Relaxed structures from a DFT study of these cases:
- (dimethylamino)trimethylsilane adsorbed on amorphous Si2N2O with 1.7 NH2, 3.4 OH and 3.4 NH per nm²
- the reaction O-H* + SiMe3(NMe2) → O-SiMe3* + HNMe2 (SiMe3(NMe2) = (dimethylamino)trimethylsilane) on amorphous Si2N2O with 1.7 NH2, 3.4 OH and 3.4 NH per nm²
- the reaction N-H* + SiMe3(NMe2) → N-SiMe3* + HNMe2 (SiMe3(NMe2) = (dimethylamino)trimethylsilane) on amorphous Si2N2O with 1.7 NH2, 3.4 OH and 3.4 NH per nm²

They can include metastable forms and reference structures, such as a clean host or a free molecule. Learned potentials proposed many of the starting structures, and made any amorphous part.

A slab (C5H39N39O18Si36), relaxed in r2SCAN+rVV10 with the first 43 atoms held:
137
Lattice="10.922 0 0 0.0679 10.7905 0 0 0 32.5" pbc="T T F"
H 0.708 9.594 6
H 10.115 7.177 6.79
N 0.896 10.101 6.853
H 7.608 5.787 6.981
H 4.85 7.588 7.139
H 3.106 3.447 7.18
H 0.412 4.178 7.15
H 6.426 8.573 7.28
H 3.903 5.499 7.486
H 7.761 3.693 7.649
O 9.733 1.228 7.785
H 4.053 0.94 7.923
N 7.094 8.241 7.956
Si 10.594 10.637 7.956
N 2.712 3.195 8.079
Si 4.576 6.609 8.206
Si 7.427 6.565 8.23
Si 10.137 7.73 8.165
N 9.49 9.339 8.226
N 7.232 0.273 8.261
Si 1.631 9.395 8.302
H 3.095 9.39 8.338
N 7.762 3.068 8.436
Si 1.142 3.917 8.402
H 6.286 0.528 8.525
Si 8.35 1.5 8.583
N 0.922 7.84 8.628
Si 3.59 1.934 8.909
Si 7.85 9.495 8.861
N 6.018 6.035 9.082
N 8.939 6.819 9.06
N 0.775 10.541 9.269
N 3.588 7.161 9.469
O 0.424 2.97 9.571
N 1.164 5.246 9.554
Si 1.85 6.815 9.665
O 4.874 2.335 9.835
O 2.588 1.441 10.069
Si 8.107 3.356 10.133
N 8.503 1.684 10.304
N 9.365 4.446 10.44
Si 9.002 6.091 10.548
Si 0.161 4.258 10.594
Si 1.458 0.44 10.606
N 7.65 9.659 10.613
Si 6.164 5.468 10.731
N 6.686 3.829 10.955
Si 3.835 7.177 11.186
Si 7.764 0.538 11.255
Si 5.567 2.565 11.29
O 10.34 6.604 11.287
N 2.104 7.255 11.347
O 2.454 10.038 11.27
N 7.523 6.313 11.392
O 4.797 5.893 11.501
N 0.431 1.041 11.88
N 6.264 1.107 11.973
O 4.388 8.382 12.132
Si 1.808 8.782 12.062
N 0.137 9.108 12.058
O 4.592 3.358 12.297
N 0.425 4.018 12.321
Si 7.958 9.214 12.325
Si 10.428 7.642 12.543
N 8.799 10.732 12.534
Si 10.466 10.61 12.671
Si 0.83 2.415 12.865
Si 8.008 6.426 13.036
N 8.833 7.922 12.969
N 2.447 2.224 13.332
N 6.64 9.336 13.43
Si 5.927 0.179 13.462
Si 3.676 3.368 13.6
Si 10.745 5.074 13.705
N 8.986 5.155 13.739
N 0.362 6.744 13.702
N 2.307 8.679 13.716
Si 3.985 8.971 13.655
N 4.313 10.678 13.776
O 3.183 4.82 14.104
O 10.895 2.14 14.258
N 6.902 6.474 14.319
O 10.733 10.454 14.295
Si 3.24 1.125 14.424
O 6.602 1.018 14.704
Si 6.45 8.119 14.74
O 6.735 3.746 14.799
Si 1.373 7.674 14.772
N 4.36 2.422 14.889
N 4.763 8.17 14.928
Si 7.709 5.045 14.963
N 0.611 4.565 15.145
Si 0.322 0.865 15.22
H 4.24 7.391 15.321
Si 6.019 2.391 15.355
N 2.004 0.684 15.528
H 0.324 3.683 15.539
Si 2.246 5.006 15.459
H 10.757 9.056 15.559
N 2.345 6.675 15.784
O 0.514 8.471 15.917
O 7.285 8.602 16.046
H 2.28 10.762 16.219
H 3.349 3.378 16.433
H 9.508 0.853 16.593
O 10.465 0.951 16.639
N 8.208 5.095 16.583
O 2.829 4.15 16.714
H 8.997 5.684 16.811
H 2.134 6.891 16.753
H 4.879 10.194 16.849
H 6.904 8.353 16.932
N 6.371 2.318 17.026
H 8.265 4.209 17.068
H 6.214 1.442 17.502
H 5.716 6.111 17.489
H 6.08 3.086 17.614
H 4.389 7.273 17.582
H 3.498 9.447 17.643
C 4.363 10.096 17.808
H 3.918 0.285 18.117
C 5.226 6.848 18.135
N 6.181 7.895 18.502
H 7.583 10.633 18.615
H 7.729 6.501 18.69
H 4.829 6.316 19.013
Si 5.49 9.39 19.119
C 7.297 7.327 19.259
H 8.073 8.076 19.415
C 6.912 10.547 19.473
H 6.475 0.755 19.72
H 6.984 6.935 20.239
H 7.505 10.21 20.325
H 3.676 8.408 20.51
C 4.514 9.086 20.686
H 4.102 10.02 21.077
H 5.138 8.649 21.47

A slab (C5H39N39O18Si36), relaxed in r2SCAN+rVV10 with the first 43 atoms held:
137
Lattice="10.922 0 0 0.0679 10.7905 0 0 0 32.5" pbc="T T F"
H 0.708 9.594 6
H 10.115 7.177 6.79
N 0.896 10.101 6.853
H 7.608 5.787 6.981
H 4.85 7.588 7.139
H 3.106 3.447 7.18
H 0.412 4.178 7.15
H 6.426 8.573 7.28
H 3.903 5.499 7.486
H 7.761 3.693 7.649
O 9.733 1.228 7.785
H 4.053 0.94 7.923
N 7.094 8.241 7.956
Si 10.594 10.637 7.956
N 2.712 3.195 8.079
Si 4.576 6.609 8.206
Si 7.427 6.565 8.23
Si 10.137 7.73 8.165
N 9.49 9.339 8.226
N 7.232 0.273 8.261
Si 1.631 9.395 8.302
H 3.095 9.39 8.338
N 7.762 3.068 8.436
Si 1.142 3.917 8.402
H 6.286 0.528 8.525
Si 8.35 1.5 8.583
N 0.922 7.84 8.628
Si 3.59 1.934 8.909
Si 7.85 9.495 8.861
N 6.018 6.035 9.082
N 8.939 6.819 9.06
N 0.775 10.541 9.269
N 3.588 7.161 9.469
O 0.424 2.97 9.571
N 1.164 5.246 9.554
Si 1.85 6.815 9.665
O 4.874 2.335 9.835
O 2.588 1.441 10.069
Si 8.107 3.356 10.133
N 8.503 1.684 10.304
N 9.365 4.446 10.44
Si 9.002 6.091 10.548
Si 0.161 4.258 10.594
Si 1.457 0.441 10.607
N 7.652 9.656 10.614
Si 6.162 5.467 10.73
N 6.686 3.828 10.955
Si 3.833 7.179 11.187
Si 7.763 0.535 11.253
Si 5.568 2.563 11.29
O 10.336 6.607 11.292
N 2.102 7.26 11.347
O 2.449 10.038 11.269
N 7.523 6.31 11.389
O 4.796 5.894 11.5
N 0.43 1.043 11.883
N 6.264 1.104 11.968
O 4.389 8.384 12.132
Si 1.804 8.785 12.068
N 0.132 9.11 12.074
O 4.599 3.354 12.303
N 0.427 4.018 12.319
Si 7.96 9.212 12.329
N 8.796 10.732 12.534
Si 10.428 7.639 12.553
Si 10.463 10.617 12.676
Si 0.835 2.416 12.865
Si 8.006 6.415 13.03
N 8.828 7.915 12.977
N 2.452 2.218 13.33
N 6.641 9.341 13.436
Si 5.929 0.186 13.463
Si 3.678 3.366 13.603
Si 10.755 5.072 13.706
N 0.373 6.738 13.7
N 2.303 8.694 13.718
Si 3.979 8.979 13.651
N 8.989 5.152 13.751
N 4.316 10.684 13.776
O 3.177 4.811 14.099
O 10.9 2.158 14.259
N 6.884 6.454 14.296
O 10.715 10.485 14.306
Si 3.242 1.125 14.431
O 6.614 1.036 14.692
Si 6.441 8.095 14.712
Si 1.375 7.675 14.783
N 4.361 2.423 14.896
O 6.733 3.766 14.914
N 4.765 8.184 14.925
Si 7.725 5.055 14.981
Si 0.323 0.89 15.231
N 0.613 4.577 15.153
H 4.244 7.407 15.326
Si 6.013 2.378 15.392
H 10.793 9.132 15.442
N 2.004 0.691 15.533
H 0.347 3.686 15.539
Si 2.251 5.029 15.464
N 2.346 6.685 15.77
O 0.461 8.49 15.866
O 7.286 8.513 16.053
H 2.203 0.003 16.251
H 3.363 3.38 16.388
H 7.793 7.795 16.447
H 9.53 0.901 16.648
N 8.308 5.255 16.567
O 10.489 0.985 16.659
O 2.843 4.143 16.697
H 9.276 5.536 16.664
H 2.559 7.03 16.719
H 4.29 9.799 16.813
N 6.325 2.226 17.064
H 8.076 4.555 17.257
H 6.181 1.311 17.468
H 5.967 2.931 17.692
H 4.617 5.919 17.665
H 5.333 7.54 17.701
C 4.403 10.091 17.861
H 4.088 0.362 17.966
H 1.06 9.339 18
H 5.462 9.961 18.101
C 4.709 6.839 18.256
N 3.385 7.408 18.491
H 2.467 5.527 18.702
C 1.545 9.65 18.928
Si 3.319 9.085 19.007
H 1.487 10.741 18.986
C 2.538 6.478 19.237
H 5.228 6.579 19.192
H 1.532 6.887 19.339
H 0.958 9.254 19.76
H 2.931 6.266 20.243
H 4.996 8.924 20.846
C 3.965 9.276 20.756
H 3.949 10.325 21.065
H 3.358 8.717 21.472

A slab (C5H39N39O18Si36), relaxed in r2SCAN+rVV10 with the first 43 atoms held:
137
Lattice="10.922 0 0 0.0679 10.7905 0 0 0 32.5" pbc="T T F"
H 0.708 9.594 6
H 10.115 7.177 6.79
N 0.896 10.101 6.853
H 7.608 5.787 6.981
H 4.85 7.588 7.139
H 3.106 3.447 7.18
H 0.412 4.178 7.15
H 6.426 8.573 7.28
H 3.903 5.499 7.486
H 7.761 3.693 7.649
O 9.733 1.228 7.785
H 4.053 0.94 7.923
N 7.094 8.241 7.956
Si 10.594 10.637 7.956
N 2.712 3.195 8.079
Si 4.576 6.609 8.206
Si 7.427 6.565 8.23
Si 10.137 7.73 8.165
N 9.49 9.339 8.226
N 7.232 0.273 8.261
Si 1.631 9.395 8.302
H 3.095 9.39 8.338
N 7.762 3.068 8.436
Si 1.142 3.917 8.402
H 6.286 0.528 8.525
Si 8.35 1.5 8.583
N 0.922 7.84 8.628
Si 3.59 1.934 8.909
Si 7.85 9.495 8.861
N 6.018 6.035 9.082
N 8.939 6.819 9.06
N 0.775 10.541 9.269
N 3.588 7.161 9.469
O 0.424 2.97 9.571
N 1.164 5.246 9.554
Si 1.85 6.815 9.665
O 4.874 2.335 9.835
O 2.588 1.441 10.069
Si 8.107 3.356 10.133
N 8.503 1.684 10.304
N 9.365 4.446 10.44
Si 9.002 6.091 10.548
Si 0.161 4.258 10.594
Si 1.458 0.441 10.607
N 7.65 9.66 10.613
Si 6.164 5.468 10.731
N 6.686 3.829 10.955
Si 3.835 7.178 11.186
Si 7.764 0.538 11.256
Si 5.567 2.565 11.29
O 10.34 6.605 11.286
N 2.104 7.256 11.347
O 2.453 10.039 11.27
N 7.523 6.313 11.391
O 4.797 5.893 11.501
N 0.43 1.041 11.881
N 6.265 1.108 11.974
O 4.388 8.382 12.132
Si 1.808 8.782 12.062
N 0.138 9.108 12.058
O 4.589 3.358 12.294
N 0.423 4.017 12.321
Si 7.959 9.214 12.325
Si 10.429 7.642 12.543
N 8.799 10.732 12.535
Si 10.466 10.61 12.672
Si 0.828 2.414 12.867
Si 8.007 6.427 13.034
N 8.833 7.923 12.968
N 2.447 2.222 13.331
N 6.642 9.337 13.431
Si 5.929 0.18 13.463
Si 3.674 3.369 13.598
Si 10.744 5.074 13.704
N 8.986 5.156 13.737
N 0.363 6.743 13.7
N 2.307 8.679 13.716
Si 3.985 8.971 13.655
N 4.315 10.678 13.775
O 3.179 4.819 14.102
O 10.898 2.138 14.263
N 6.899 6.474 14.314
O 10.733 10.454 14.296
Si 3.242 1.124 14.423
O 6.603 1.02 14.706
Si 6.45 8.119 14.738
O 6.731 3.748 14.784
Si 1.372 7.674 14.772
N 4.36 2.423 14.886
N 4.763 8.172 14.929
Si 7.705 5.044 14.958
N 0.609 4.565 15.145
Si 0.327 0.862 15.224
Si 6.019 2.395 15.349
H 4.242 7.39 15.319
N 2.011 0.678 15.528
H 0.322 3.683 15.538
Si 2.243 5.007 15.457
H 10.756 9.059 15.555
N 2.344 6.674 15.782
O 0.51 8.469 15.914
O 7.29 8.6 16.041
H 2.288 10.757 16.22
H 3.348 3.378 16.428
H 9.523 0.852 16.614
O 10.481 0.942 16.649
N 8.201 5.088 16.579
O 2.828 4.149 16.711
H 8.994 5.669 16.811
H 2.143 6.893 16.752
H 6.943 8.301 16.926
H 4.846 10.094 16.871
N 6.371 2.337 17.021
H 8.243 4.202 17.065
H 6.23 1.459 17.498
H 5.586 6.092 17.547
H 6.06 3.101 17.605
H 4.391 7.391 17.57
H 3.527 9.561 17.918
C 4.463 10.127 17.895
H 4.15 0.371 18.153
C 5.165 6.899 18.157
H 7.736 10.523 18.219
N 6.218 7.851 18.508
H 7.63 6.32 18.719
H 4.698 6.441 19.042
Si 5.703 9.426 19.104
C 7.236 10.488 19.191
C 7.271 7.187 19.278
H 8.113 7.862 19.435
H 6.927 0.72 19.492
H 7.956 10.11 19.919
H 6.915 6.838 20.258
H 4.045 8.629 20.776
C 4.918 9.286 20.797
H 4.584 10.263 21.154
H 5.617 8.888 21.536

A slab (C5H39N39O18Si36), relaxed in r2SCAN+rVV10 with the first 43 atoms held:
137
Lattice="10.922 0 0 0.0679 10.7905 0 0 0 32.5" pbc="T T F"
H 0.708 9.594 6
H 10.115 7.177 6.79
N 0.896 10.101 6.853
H 7.608 5.787 6.981
H 4.85 7.588 7.139
H 3.106 3.447 7.18
H 0.412 4.178 7.15
H 6.426 8.573 7.28
H 3.903 5.499 7.486
H 7.761 3.693 7.649
O 9.733 1.228 7.785
H 4.053 0.94 7.923
N 7.094 8.241 7.956
Si 10.594 10.637 7.956
N 2.712 3.195 8.079
Si 4.576 6.609 8.206
Si 7.427 6.565 8.23
Si 10.137 7.73 8.165
N 9.49 9.339 8.226
N 7.232 0.273 8.261
Si 1.631 9.395 8.302
H 3.095 9.39 8.338
N 7.762 3.068 8.436
Si 1.142 3.917 8.402
H 6.286 0.528 8.525
Si 8.35 1.5 8.583
N 0.922 7.84 8.628
Si 3.59 1.934 8.909
Si 7.85 9.495 8.861
N 6.018 6.035 9.082
N 8.939 6.819 9.06
N 0.775 10.541 9.269
N 3.588 7.161 9.469
O 0.424 2.97 9.571
N 1.164 5.246 9.554
Si 1.85 6.815 9.665
O 4.874 2.335 9.835
O 2.588 1.441 10.069
Si 8.107 3.356 10.133
N 8.503 1.684 10.304
N 9.365 4.446 10.44
Si 9.002 6.091 10.548
Si 0.161 4.258 10.594
Si 1.457 0.44 10.608
N 7.653 9.657 10.615
Si 6.161 5.467 10.728
N 6.687 3.829 10.954
Si 3.832 7.179 11.188
Si 7.766 0.536 11.255
Si 5.569 2.564 11.287
O 10.333 6.603 11.299
N 2.101 7.257 11.347
O 2.446 10.036 11.275
N 7.522 6.31 11.386
O 4.797 5.895 11.5
N 0.425 1.041 11.878
N 6.266 1.108 11.967
O 4.385 8.381 12.139
Si 1.801 8.78 12.071
N 0.13 9.105 12.069
O 4.599 3.363 12.294
N 0.417 4.019 12.321
Si 7.958 9.214 12.331
N 8.797 10.732 12.539
Si 10.423 7.639 12.559
Si 10.465 10.612 12.675
Si 0.826 2.416 12.861
Si 7.996 6.415 13.029
N 8.822 7.915 12.979
N 2.447 2.223 13.31
N 6.637 9.346 13.436
Si 5.925 0.191 13.46
Si 3.669 3.374 13.586
Si 10.742 5.073 13.706
N 0.364 6.742 13.712
N 2.301 8.685 13.724
Si 3.976 8.984 13.656
N 8.977 5.154 13.754
N 4.311 10.69 13.765
O 3.156 4.817 14.081
O 10.894 2.147 14.256
N 6.867 6.455 14.288
O 10.735 10.467 14.3
Si 3.237 1.134 14.412
O 6.601 1.044 14.692
Si 6.439 8.1 14.711
Si 1.377 7.672 14.795
N 4.353 2.435 14.878
N 4.765 8.202 14.937
O 6.729 3.771 14.95
Si 7.714 5.067 14.989
Si 0.329 0.88 15.226
N 0.594 4.572 15.153
H 4.24 7.43 15.344
Si 5.995 2.38 15.398
N 2.009 0.703 15.52
H 0.327 3.679 15.535
Si 2.236 5.009 15.452
H 10.799 9.113 15.504
N 2.354 6.666 15.777
O 0.487 8.478 15.905
O 7.301 8.51 16.044
H 2.232 0.033 16.249
H 3.344 3.348 16.354
H 7.778 7.776 16.449
H 9.538 0.86 16.642
N 8.312 5.307 16.564
H 9.29 5.554 16.648
O 10.495 0.959 16.654
O 2.816 4.103 16.672
H 2.441 6.918 16.762
N 6.261 2.195 17.074
H 4.029 9.438 17.156
H 8.05 4.655 17.289
H 4.836 5.674 17.284
H 5.338 7.366 17.449
H 6.17 1.267 17.461
H 2.307 9.333 17.578
H 5.888 2.877 17.717
C 5.005 6.486 18.003
C 3.306 9.553 17.969
H 3.322 10.592 18.31
H 5.832 6.183 18.666
N 3.783 6.772 18.742
H 3.27 4.752 18.942
Si 3.654 8.39 19.388
H 6.074 8.947 19.531
C 3.397 5.636 19.57
H 2.448 5.83 20.069
H 1.307 8.084 20.137
C 5.241 8.911 20.237
H 4.15 5.404 20.342
C 2.231 8.447 20.592
H 5.142 9.905 20.681
H 2.057 9.481 20.902
H 5.515 8.22 21.038
H 2.422 7.862 21.493

A slab (C5H39N39O18Si36), relaxed in r2SCAN+rVV10 with the first 43 atoms held:
137
Lattice="10.922 0 0 0.0679 10.7905 0 0 0 32.5" pbc="T T F"
H 0.708 9.594 6
H 10.115 7.177 6.79
N 0.896 10.101 6.853
H 7.608 5.787 6.981
H 4.85 7.588 7.139
H 3.106 3.447 7.18
H 0.412 4.178 7.15
H 6.426 8.573 7.28
H 3.903 5.499 7.486
H 7.761 3.693 7.649
O 9.733 1.228 7.785
H 4.053 0.94 7.923
N 7.094 8.241 7.956
Si 10.594 10.637 7.956
N 2.712 3.195 8.079
Si 4.576 6.609 8.206
Si 7.427 6.565 8.23
Si 10.137 7.73 8.165
N 9.49 9.339 8.226
N 7.232 0.273 8.261
Si 1.631 9.395 8.302
H 3.095 9.39 8.338
N 7.762 3.068 8.436
Si 1.142 3.917 8.402
H 6.286 0.528 8.525
Si 8.35 1.5 8.583
N 0.922 7.84 8.628
Si 3.59 1.934 8.909
Si 7.85 9.495 8.861
N 6.018 6.035 9.082
N 8.939 6.819 9.06
N 0.775 10.541 9.269
N 3.588 7.161 9.469
O 0.424 2.97 9.571
N 1.164 5.246 9.554
Si 1.85 6.815 9.665
O 4.874 2.335 9.835
O 2.588 1.441 10.069
Si 8.107 3.356 10.133
N 8.503 1.684 10.304
N 9.365 4.446 10.44
Si 9.002 6.091 10.548
Si 0.161 4.258 10.594
Si 1.457 0.442 10.607
N 7.652 9.656 10.614
Si 6.161 5.466 10.729
N 6.686 3.828 10.955
Si 3.834 7.18 11.186
Si 7.765 0.535 11.254
Si 5.567 2.564 11.29
O 10.336 6.606 11.29
N 2.103 7.259 11.346
O 2.448 10.038 11.268
N 7.523 6.308 11.387
O 4.796 5.894 11.499
N 0.43 1.044 11.884
N 6.266 1.106 11.967
O 4.392 8.385 12.129
Si 1.802 8.784 12.065
N 0.13 9.108 12.068
O 4.6 3.359 12.304
N 0.423 4.017 12.323
Si 7.958 9.212 12.33
N 8.797 10.731 12.536
Si 10.423 7.639 12.551
Si 10.464 10.615 12.674
Si 0.835 2.416 12.869
Si 8 6.41 13.029
N 8.824 7.912 12.976
N 2.453 2.227 13.332
N 6.639 9.342 13.436
Si 5.931 0.19 13.462
Si 3.679 3.376 13.606
Si 3.983 8.985 13.647
Si 10.754 5.074 13.708
N 0.369 6.74 13.697
N 2.306 8.693 13.713
N 8.986 5.151 13.754
N 4.317 10.69 13.766
O 3.175 4.821 14.106
O 10.91 2.152 14.271
N 6.87 6.445 14.288
O 10.727 10.477 14.3
Si 3.247 1.132 14.423
O 6.61 1.043 14.691
Si 6.44 8.091 14.712
Si 1.377 7.676 14.774
N 4.363 2.432 14.893
N 4.766 8.197 14.927
O 6.746 3.769 14.98
Si 7.73 5.067 14.994
Si 0.335 0.876 15.232
N 0.609 4.584 15.161
H 4.226 7.442 15.346
Si 6.007 2.374 15.411
N 2.018 0.673 15.526
H 0.353 3.682 15.532
Si 2.25 5.037 15.472
H 10.782 9.113 15.455
N 2.353 6.695 15.774
O 0.469 8.485 15.868
O 7.313 8.487 16.041
H 2.284 10.729 16.196
H 3.361 3.39 16.405
H 7.82 7.751 16.406
N 8.37 5.335 16.55
H 9.368 5.498 16.601
H 9.546 0.883 16.653
O 10.505 0.955 16.663
O 2.836 4.151 16.707
H 2.389 7.029 16.752
N 6.276 2.168 17.083
H 4.392 9.56 17.075
H 4.909 6.258 17.17
H 8.067 4.752 17.316
H 6.1 1.25 17.468
H 5.949 2.876 17.724
C 4.702 9.529 18.122
H 5.793 9.616 18.124
C 5.188 6.474 18.203
H 6.256 6.704 18.223
H 0.652 8.555 18.383
H 2.007 9.669 18.496
H 1.002 6.176 18.614
N 2.52 7.627 18.628
H 4.284 10.386 18.656
H 5.031 5.56 18.783
H 2.619 5.537 18.889
Si 4.226 7.908 18.922
C 1.604 8.735 18.888
C 1.957 6.372 19.116
H 1.41 8.87 19.963
H 1.763 6.391 20.199
C 4.594 8.007 20.758
H 5.657 8.192 20.935
H 4.037 8.819 21.233
H 4.333 7.079 21.271

A slab (C5H39N39O18Si36), relaxed in r2SCAN+rVV10 with the first 43 atoms held:
137
Lattice="10.922 0 0 0.0679 10.7905 0 0 0 32.5" pbc="T T F"
H 0.708 9.594 6
H 10.115 7.177 6.79
N 0.896 10.101 6.853
H 7.608 5.787 6.981
H 4.85 7.588 7.139
H 3.106 3.447 7.18
H 0.412 4.178 7.15
H 6.426 8.573 7.28
H 3.903 5.499 7.486
H 7.761 3.693 7.649
O 9.733 1.228 7.785
H 4.053 0.94 7.923
N 7.094 8.241 7.956
Si 10.594 10.637 7.956
N 2.712 3.195 8.079
Si 4.576 6.609 8.206
Si 7.427 6.565 8.23
Si 10.137 7.73 8.165
N 9.49 9.339 8.226
N 7.232 0.273 8.261
Si 1.631 9.395 8.302
H 3.095 9.39 8.338
N 7.762 3.068 8.436
Si 1.142 3.917 8.402
H 6.286 0.528 8.525
Si 8.35 1.5 8.583
N 0.922 7.84 8.628
Si 3.59 1.934 8.909
Si 7.85 9.495 8.861
N 6.018 6.035 9.082
N 8.939 6.819 9.06
N 0.775 10.541 9.269
N 3.588 7.161 9.469
O 0.424 2.97 9.571
N 1.164 5.246 9.554
Si 1.85 6.815 9.665
O 4.874 2.335 9.835
O 2.588 1.441 10.069
Si 8.107 3.356 10.133
N 8.503 1.684 10.304
N 9.365 4.446 10.44
Si 9.002 6.091 10.548
Si 0.161 4.258 10.594
Si 1.459 0.439 10.607
N 7.652 9.66 10.611
Si 6.164 5.467 10.73
N 6.686 3.828 10.955
Si 3.834 7.174 11.187
Si 7.766 0.538 11.255
Si 5.568 2.564 11.289
O 10.34 6.603 11.289
N 2.104 7.254 11.347
O 2.454 10.037 11.271
N 7.522 6.313 11.391
O 4.796 5.888 11.499
N 0.43 1.04 11.882
N 6.265 1.108 11.97
O 4.389 8.373 12.139
Si 1.81 8.781 12.065
N 0.139 9.106 12.059
O 4.589 3.354 12.295
N 0.419 4.015 12.323
Si 7.958 9.213 12.32
Si 10.428 7.641 12.545
N 8.8 10.731 12.533
Si 10.467 10.608 12.672
Si 0.827 2.412 12.869
Si 8.003 6.428 13.034
N 8.832 7.923 12.967
N 2.446 2.218 13.334
N 6.636 9.338 13.418
Si 5.929 0.181 13.457
Si 3.674 3.363 13.598
Si 10.735 5.074 13.705
N 8.978 5.159 13.745
N 0.362 6.743 13.702
N 2.31 8.677 13.718
Si 3.989 8.971 13.659
N 4.315 10.678 13.772
O 3.173 4.811 14.1
O 10.9 2.133 14.266
N 6.893 6.483 14.313
O 10.734 10.449 14.296
Si 3.241 1.12 14.424
O 6.606 1.022 14.698
Si 6.455 8.13 14.736
O 6.731 3.752 14.798
Si 1.376 7.668 14.774
N 4.36 2.421 14.887
N 4.769 8.188 14.947
Si 7.696 5.057 14.97
N 0.598 4.566 15.145
Si 0.33 0.855 15.224
Si 6.02 2.393 15.35
H 4.252 7.4 15.332
N 2.013 0.665 15.531
H 0.31 3.686 15.542
Si 2.234 4.997 15.454
H 10.765 9.053 15.556
N 2.355 6.664 15.772
O 0.518 8.465 15.919
O 7.329 8.606 16.014
H 2.279 10.721 16.203
H 3.349 3.37 16.418
H 9.516 0.854 16.589
O 10.474 0.933 16.645
N 8.172 5.119 16.595
O 2.795 4.118 16.702
H 2.219 6.908 16.746
H 8.935 5.732 16.845
H 6.93 8.592 16.925
N 6.368 2.318 17.024
H 8.226 4.24 17.091
H 4.001 9.179 17.108
H 5.349 6.205 17.276
H 6.24 1.432 17.488
H 6.042 3.071 17.614
C 3.773 9.086 18.174
H 3.977 5.825 18.315
C 4.987 6.241 18.307
H 2.765 8.672 18.273
H 7.692 10.423 18.417
H 8.675 8.188 18.524
H 3.744 10.083 18.622
H 7.629 6.781 18.713
N 6.624 8.627 18.656
H 5.964 10.616 18.779
H 5.617 5.57 18.896
C 7.78 7.812 19.032
Si 5.024 7.97 18.999
C 6.854 10.025 19.001
H 7.97 7.832 20.115
H 7.094 10.161 20.065
C 4.709 7.925 20.844
H 3.722 7.509 21.062
H 4.746 8.925 21.282
H 5.446 7.306 21.363

A slab (H24N38O18Si35), relaxed in r2SCAN+rVV10 with the first 43 atoms held:
115
Lattice="10.922 0 0 0.0679 10.7905 0 0 0 32.5" pbc="T T F"
H 0.708 9.594 6
H 10.115 7.177 6.79
N 0.896 10.101 6.853
H 7.609 5.787 6.981
H 4.85 7.588 7.139
H 3.106 3.447 7.18
H 0.412 4.178 7.151
H 6.426 8.573 7.28
H 3.903 5.499 7.486
H 7.761 3.693 7.649
O 9.733 1.228 7.785
H 4.053 0.94 7.923
N 7.094 8.241 7.956
Si 10.594 10.637 7.956
N 2.712 3.195 8.079
Si 4.576 6.609 8.206
Si 7.427 6.565 8.23
Si 10.137 7.73 8.165
N 9.49 9.339 8.226
N 7.232 0.273 8.261
Si 1.631 9.395 8.302
H 3.095 9.39 8.338
N 7.762 3.069 8.437
Si 1.142 3.917 8.402
H 6.286 0.528 8.525
Si 8.35 1.501 8.583
N 0.922 7.84 8.628
Si 3.59 1.934 8.909
Si 7.85 9.495 8.861
N 6.018 6.035 9.082
N 8.939 6.819 9.06
N 0.775 10.541 9.269
N 3.588 7.161 9.469
O 0.424 2.97 9.571
N 1.164 5.246 9.554
Si 1.85 6.815 9.665
O 4.874 2.335 9.835
O 2.588 1.441 10.069
Si 8.107 3.356 10.133
N 8.503 1.684 10.305
N 9.365 4.446 10.44
Si 9.002 6.091 10.548
Si 0.161 4.258 10.594
Si 1.457 0.44 10.609
N 7.651 9.655 10.612
Si 6.162 5.465 10.729
N 6.687 3.828 10.953
Si 3.834 7.176 11.187
Si 7.765 0.535 11.251
Si 5.569 2.563 11.288
O 10.337 6.605 11.292
N 2.103 7.256 11.348
O 2.45 10.036 11.271
N 7.521 6.311 11.386
O 4.794 5.888 11.497
N 0.431 1.039 11.89
N 6.265 1.104 11.96
O 4.392 8.374 12.137
Si 1.807 8.781 12.067
N 0.136 9.109 12.072
O 4.601 3.359 12.302
N 0.418 4.016 12.325
Si 7.956 9.213 12.327
Si 10.422 7.642 12.55
N 8.797 10.73 12.532
Si 10.462 10.612 12.681
Si 0.833 2.414 12.871
Si 7.997 6.42 13.029
N 8.825 7.917 12.971
N 2.454 2.231 13.326
N 6.637 9.339 13.432
Si 5.933 0.187 13.454
Si 3.68 3.377 13.6
Si 10.738 5.076 13.704
N 8.978 5.157 13.746
N 0.359 6.745 13.705
N 2.312 8.68 13.718
Si 3.99 8.979 13.654
N 4.318 10.688 13.749
O 3.169 4.822 14.101
O 10.92 2.139 14.279
N 6.869 6.456 14.289
O 10.713 10.461 14.31
Si 3.252 1.127 14.407
O 6.611 1.04 14.678
Si 6.445 8.102 14.719
Si 1.375 7.674 14.775
N 4.354 2.431 14.894
O 6.711 3.757 14.856
N 4.771 8.211 14.948
Si 7.699 5.045 14.966
Si 0.339 0.854 15.227
N 0.591 4.576 15.154
Si 6.007 2.376 15.381
H 4.244 7.463 15.392
N 2.029 0.637 15.501
H 0.323 3.671 15.508
Si 2.233 5.006 15.458
H 10.77 9.08 15.545
N 2.345 6.672 15.783
O 0.515 8.483 15.91
O 7.329 8.519 16.029
H 2.291 10.616 16.08
H 3.352 3.371 16.386
H 7.738 7.782 16.494
O 10.455 0.92 16.631
N 8.256 5.204 16.563
O 2.796 4.11 16.694
H 9.221 5.475 16.694
H 2.202 6.911 16.758
N 6.287 2.224 17.053
H 7.997 4.476 17.214
H 0.037 1.128 17.419
H 6.54 1.314 17.407
H 5.752 2.744 17.729
